Relaxed structures: R-3m RbTbS2(0001) on F-43m InP(111)A

4 cells of RbTbS2(0001) on 4 of InP(111)A, with [11-20] along [10-1]; the film is strained by +2.5% and +2.5% in the plane and −1.6% along its normal. The learned potential PET-MAD placed the film on the substrate, for up to three pairs of terminations. DFT then relaxed up to 6 Å on each side of the interface, with the rest of the substrate held and the rest of the film rigid, and the same atoms of each slab alone.

The interface (28 In, 28 P, 12 Rb, 24 S and 12 Tb atoms), relaxed in r2SCAN+rVV10:
104
Lattice="8.3241 0 0 4.162 7.2089 0 0 0 60.48" pbc="T T F"
In 2.091 1.188 7.06
P 10.403 6.006 8.138
P 8.445 2.329 8.346
P 4.054 2.339 8.354
P 6.247 6.134 8.358
In 6.249 3.601 8.87
In 10.407 3.769 9.281
In 8.472 7.128 9.286
In 12.339 7.119 9.282
P 6.243 3.603 11.565
P 2.084 3.61 11.811
P 4.159 7.205 11.809
P 8.328 7.207 11.811
In 2.081 1.202 12.579
In 6.243 1.202 12.579
In 4.162 4.806 12.579
In 8.324 4.806 12.579
P 2.081 1.202 15.128
P 6.243 1.202 15.128
P 4.162 4.806 15.128
P 8.324 4.806 15.128
In 4.162 2.403 15.977
In 8.324 2.403 15.977
In 6.243 6.007 15.977
In 10.405 6.007 15.977
P 4.162 2.403 18.526
P 8.324 2.403 18.526
P 6.243 6.007 18.526
P 10.405 6.007 18.526
In 0 0 19.376
In 4.162 0 19.376
In 2.081 3.604 19.376
In 6.243 3.604 19.376
P 0 0 21.924
P 4.162 0 21.924
P 2.081 3.604 21.924
P 6.243 3.604 21.924
In 2.081 1.202 22.774
In 6.243 1.202 22.774
In 4.162 4.806 22.774
In 8.324 4.806 22.774
P 2.085 1.209 25.337
P 6.269 1.21 25.336
P 4.177 4.79 25.319
P 8.339 4.798 25.345
In 4.177 2.395 26.185
In 6.236 6.009 26.183
In 10.441 6.009 26.181
In 8.338 2.392 26.269
P 4.186 2.385 28.811
P 5.992 6.179 28.756
P 10.733 6.192 28.75
In 8.36 6.966 28.842
P 8.343 2.214 28.866
In 6.381 3.749 29.064
In 10.314 3.755 29.058
Rb 2.044 0.899 31.596
Rb 6.432 0.882 31.594
S 2.146 3.334 33.561
S 6.336 3.33 33.552
S 8.403 6.937 33.551
S 4.243 6.927 33.652
Tb 4.245 2.155 34.995
Tb 8.406 2.155 35.038
Tb 6.332 5.704 34.988
Tb 10.482 5.705 34.992
S 2.179 0.927 36.446
S 6.313 0.929 36.447
S 4.247 4.531 36.45
S 8.408 4.543 36.464
Rb 2.166 3.333 38.75
Rb 6.328 3.333 38.75
Rb 4.247 6.937 38.75
Rb 8.409 6.937 38.75
S 4.246 2.13 41.055
S 8.408 2.13 41.055
S 6.327 5.734 41.055
S 10.489 5.734 41.055
Tb 2.166 0.93 42.495
Tb 6.328 0.93 42.495
Tb 4.247 4.535 42.495
Tb 8.409 4.535 42.495
S 2.166 3.333 43.935
S 6.328 3.333 43.935
S 4.247 6.937 43.935
S 8.409 6.937 43.935
Rb 4.247 2.131 46.237
Rb 8.409 2.131 46.237
Rb 6.328 5.736 46.237
Rb 10.49 5.736 46.237
S 2.163 0.95 48.524
S 6.325 0.95 48.524
S 4.245 4.513 48.527
S 8.407 4.513 48.527
Tb 4.242 6.91 49.934
Tb 8.404 6.91 49.934
Tb 2.162 3.354 49.991
Tb 6.324 3.354 49.991
S 4.245 2.112 51.403
S 8.407 2.112 51.403
S 6.328 5.751 51.364
S 10.49 5.751 51.364
Rb 2.164 0.894 53.409
Rb 6.326 0.894 53.409

The strained slab of R-3m RbTbS2(0001) alone (12 Rb, 24 S and 12 Tb atoms), relaxed in r2SCAN+rVV10:
48
Lattice="8.3241 0 0 4.162 7.2089 0 0 0 35.84" pbc="T T F"
Rb 2.185 0.966 7.029
Rb 6.349 0.966 7.029
S 2.184 3.323 9.021
S 6.346 3.323 9.021
S 4.266 6.958 8.982
S 8.428 6.958 8.982
Tb 6.348 5.711 10.41
Tb 10.51 5.711 10.41
Tb 4.266 2.161 10.468
Tb 8.428 2.161 10.469
S 2.186 0.915 11.881
S 6.348 0.915 11.881
S 4.267 4.561 11.874
S 8.429 4.561 11.874
Rb 2.185 3.338 14.178
Rb 6.347 3.338 14.178
Rb 4.266 6.943 14.178
Rb 8.428 6.943 14.178
S 4.266 2.135 16.483
S 8.428 2.135 16.483
S 6.347 5.74 16.483
S 10.509 5.74 16.483
Tb 2.186 0.936 17.923
Tb 6.348 0.936 17.923
Tb 4.266 4.54 17.923
Tb 8.429 4.54 17.923
S 2.186 3.338 19.363
S 6.348 3.338 19.363
S 4.267 6.942 19.363
S 8.429 6.942 19.363
Rb 4.266 2.137 21.666
Rb 8.428 2.137 21.666
Rb 6.347 5.741 21.666
Rb 10.509 5.741 21.666
S 2.183 0.955 23.953
S 6.345 0.955 23.953
S 4.264 4.519 23.955
S 8.426 4.519 23.955
Tb 2.181 3.359 25.419
Tb 6.343 3.359 25.419
Tb 4.262 6.916 25.363
Tb 8.424 6.916 25.363
S 4.265 2.117 26.831
S 8.427 2.117 26.831
S 6.347 5.756 26.792
S 10.509 5.756 26.792
Rb 2.184 0.899 28.837
Rb 6.346 0.899 28.837

The interface (28 In, 28 P, 12 Rb, 24 S and 12 Tb atoms), relaxed in r2SCAN+rVV10:
104
Lattice="8.3241 0 0 4.162 7.2089 0 0 0 60.48" pbc="T T F"
P 4.209 2.432 7.371
P 8.28 2.431 7.368
P 6.242 5.951 7.368
In 6.245 3.604 8.444
In 0.385 0.223 8.469
In 3.786 0.215 8.461
In 2.081 3.165 8.467
P 6.245 3.603 11.005
P 10.407 3.626 10.978
P 8.344 7.197 10.977
P 12.468 7.197 10.979
In 2.082 1.201 11.844
In 6.243 1.217 11.829
In 4.178 4.798 11.828
In 8.311 4.798 11.828
P 2.081 1.202 14.384
P 6.243 1.202 14.384
P 4.162 4.806 14.384
P 8.324 4.806 14.384
In 4.162 2.403 15.234
In 8.324 2.403 15.234
In 6.243 6.007 15.234
In 10.405 6.007 15.234
P 4.162 2.403 17.783
P 8.324 2.403 17.783
P 6.243 6.007 17.783
P 10.405 6.007 17.783
In 0 0 18.632
In 4.162 0 18.632
In 2.081 3.604 18.632
In 6.243 3.604 18.632
P 0 0 21.181
P 4.162 0 21.181
P 2.081 3.604 21.181
P 6.243 3.604 21.181
In 2.081 1.202 22.031
In 6.243 1.202 22.031
In 4.162 4.806 22.031
In 8.324 4.806 22.031
P 2.081 1.202 24.579
P 6.243 1.202 24.579
P 4.162 4.806 24.579
P 8.324 4.806 24.579
In 4.138 2.413 25.42
In 8.34 2.393 25.435
In 6.228 6.011 25.41
In 10.423 5.995 25.521
P 8.506 2.408 27.99
P 3.934 2.514 28.022
In 6.287 3.45 28.015
P 6.209 6.002 28.003
In 4.291 0.049 28.072
P 10.389 5.711 28.095
In 8.145 0.014 28.867
In 1.808 2.545 30.307
P 1.287 0 31.086
Rb 4.878 3.901 31.109
Rb 8.835 5.722 31.209
S 0.639 0.724 33.073
S 4.819 0.853 33.334
S 2.751 4.399 33.384
S 6.929 4.363 33.406
Tb 9.009 3.237 34.721
Tb 6.934 6.783 34.697
Tb 11.021 6.775 34.701
Tb 4.832 3.178 34.812
S 6.973 1.949 36.16
S 2.711 1.954 36.172
S 4.831 5.643 36.168
S 8.989 5.593 36.169
Rb 0.672 0.78 38.474
Rb 4.834 0.78 38.474
Rb 2.753 4.385 38.474
Rb 6.915 4.385 38.474
S 4.833 3.182 40.778
S 8.995 3.182 40.778
S 6.914 6.786 40.778
S 11.076 6.786 40.778
Tb 2.753 1.982 42.218
Tb 6.915 1.982 42.218
Tb 4.834 5.587 42.218
Tb 8.996 5.587 42.218
S 0.672 0.78 43.658
S 4.834 0.78 43.658
S 2.753 4.384 43.658
S 6.915 4.384 43.658
Rb 4.834 3.183 45.961
Rb 8.996 3.183 45.961
Rb 6.915 6.788 45.961
Rb 11.077 6.788 45.961
S 4.831 5.606 48.248
S 8.993 5.606 48.248
S 2.75 1.961 48.25
S 6.912 1.961 48.25
Tb 0.667 0.801 49.715
Tb 4.83 0.801 49.715
Tb 2.748 4.358 49.658
Tb 6.91 4.358 49.658
S 4.833 3.198 51.088
S 8.995 3.198 51.088
S 6.913 6.768 51.127
S 11.075 6.768 51.127
Rb 4.832 5.55 53.132
Rb 8.994 5.55 53.132
